Relaxed surfaces of Ca3Pb2Bi2O12 (R-3)

Miller indices refer to the conventional cell with roughly a = 5.6 Å, c = 29.9 Å. A slab's termination, or an adsorbate's site, needn't be the most stable one. Unless it was free, the lattice is the bulk crystal's, which may come from another functional.

A (0001) slab (4 Bi, 6 Ca, 24 O and 4 Pb atoms), relaxed in r2SCAN:
38
Lattice="5.6384 0 0 -2.8192 4.883 0 0 0 33.8267" pbc="T T F"
O 1.095 1.927 8.197
O -1.698 2.971 8.197
O 0.603 4.868 8.197
Ca 0 0 8.375
Bi 0 3.255 9.365
Pb 2.819 1.628 9.476
O -0.827 1.585 10.408
O 1.86 3.374 10.408
O -1.033 4.807 10.408
Ca 0 0 11.943
O 3.696 0.124 13.295
O 1.079 1.62 13.295
O 3.683 3.138 13.295
Pb 0 3.255 14.123
Bi 2.819 1.628 14.498
O -1.033 1.916 15.617
O 1.677 3.031 15.617
O -0.644 4.82 15.617
Ca 0 0 16.401
Ca 0 3.255 17.426
O 3.962 0.225 18.209
O 1.033 1.34 18.209
O 3.463 3.319 18.209
Bi 2.819 1.628 19.329
Pb 0 0 19.703
O 1.956 0.117 20.532
O 4.559 1.635 20.532
O 1.943 3.131 20.532
Ca 0 3.255 21.883
O 0.827 1.67 23.419
O -1.787 3.332 23.419
O 0.959 4.764 23.419
Pb 2.819 1.628 24.351
Bi 0 0 24.462
Ca 0 3.255 25.452
O 1.698 0.284 25.63
O 4.543 1.328 25.63
O 2.217 3.27 25.63

A (0001) slab (6 Bi, 9 Ca, 36 O and 6 Pb atoms), relaxed in r2SCAN with the first 21 atoms held:
57
Lattice="5.6384 0 0 -2.8192 4.883 0 0 0 43.7441" pbc="T T F"
Ca 0 0 16.399
Ca 0 3.255 17.427
O 3.969 0.224 18.204
O 1.029 1.333 18.204
O 3.459 3.325 18.204
Bi 2.819 1.628 19.304
Pb 0 0 19.718
O 1.971 0.11 20.514
O 4.558 1.652 20.514
O 1.929 3.121 20.514
Ca 0 3.255 21.872
O 0.848 1.517 23.231
O -1.929 3.39 23.231
O 1.081 4.859 23.231
Pb 2.819 1.628 24.027
Bi 0 0 24.44
O 1.79 0.294 25.54
O 4.488 1.403 25.54
O 2.179 3.185 25.54
Ca 0 3.255 26.317
Ca 2.819 1.628 27.345
O 1.095 1.927 8.197
O -1.698 2.971 8.197
O 0.603 4.868 8.197
Ca 0 0 8.375
Bi 0 3.255 9.365
Pb 2.819 1.628 9.476
O -0.827 1.585 10.408
O 1.86 3.374 10.408
O -1.033 4.807 10.408
Ca 0 0 11.943
O 3.696 0.124 13.295
O 1.079 1.62 13.295
O 3.683 3.138 13.295
Pb 0 3.255 14.123
Bi 2.819 1.628 14.498
O -1.033 1.916 15.617
O 1.677 3.031 15.617
O -0.644 4.82 15.617
O 0.644 1.691 28.127
O -1.677 3.48 28.127
O 1.033 4.595 28.127
Bi 0 0 29.246
Pb 0 3.255 29.621
O 1.74 0.007 30.449
O 4.762 1.503 30.449
O 1.956 3.372 30.449
Ca 2.819 1.628 31.801
O 3.646 0.042 33.336
O 1.033 1.704 33.336
O 3.779 3.137 33.336
Pb 0 0 34.268
Bi 0 3.255 34.379
Ca 2.819 1.628 35.37
O -0.603 1.643 35.548
O 1.698 3.54 35.548
O -1.095 4.584 35.548
